Relaxed crystal structures

BaBC7 (P-6m2), relaxed in r2SCAN:
{"group": "P-6m2", "cell": {"a": 5.062, "c": 5.285}, "sites": [["Ba", "1a", 0, 0, 0], ["B", "1d", "1/3", "2/3", 0.5], ["C", "1f", "2/3", "1/3", 0.5], ["C", "3k", 0.1628, 0.8372, 0.5], ["C", "3k", 0.8348, 0.1652, 0.5]]}

BaB2C6 (Fmm2), relaxed in r2SCAN:
{"group": "Fmm2", "cell": {"a": 5.179, "b": 8.985, "c": 10.4}, "sites": [["Ba", "4a", 0, 0, 0], ["B", "8c", 0, 0.3328, 0.244], ["C", "8c", 0, 0.1612, 0.2504], ["C", "16e", 0.2418, 0.0808, 0.2482]]}

SrB2C6 (Fmm2), relaxed in r2SCAN:
{"group": "Fmm2", "cell": {"a": 5.179, "b": 8.991, "c": 9.61}, "sites": [["Sr", "4a", 0, 0, 0], ["B", "8c", 0, 0.3325, 0.2443], ["C", "8c", 0, 0.1614, 0.2508], ["C", "16e", 0.2421, 0.081, 0.2491]]}

BaB2C6 (Cm), relaxed in r2SCAN:
{"group": "Cm", "cell": {"a": 8.982, "b": 5.178, "c": 6.731, "beta": 129.42}, "sites": [["Ba", "2a", 0, 0, 0], ["B", "2a", 0.5623, 0, 0.4938], ["B", "2a", 0.8912, 0, 0.4822], ["C", "2a", 0.3945, 0, 0.502], ["C", "2a", 0.071, 0, 0.4996], ["C", "4b", 0.3108, 0.2418, 0.495], ["C", "4b", 0.1508, 0.2418, 0.4982]]}

BaB2C6 (Fmm2), relaxed in r2SCAN:
{"group": "Fmm2", "cell": {"a": 10.391, "b": 5.153, "c": 9.008}, "sites": [["Ba", "4a", 0, 0, 0], ["B", "8d", 0.2529, 0, 0.1908], ["C", "8d", 0.2528, 0, 0.8627], ["C", "8b", 0.25, 0.25, 0.1037], ["C", "8b", 0.25, 0.25, 0.9438]]}

BaB2C6 (Cccm), relaxed in r2SCAN:
{"group": "Cccm", "cell": {"a": 5.186, "b": 8.971, "c": 10.432}, "sites": [["Ba", "4e", 0.25, 0.25, 0], ["B", "8h", 0, 0.334, 0.25], ["C", "8h", 0, 0.161, 0.25], ["C", "16m", 0.2414, 0.0804, 0.2524]]}
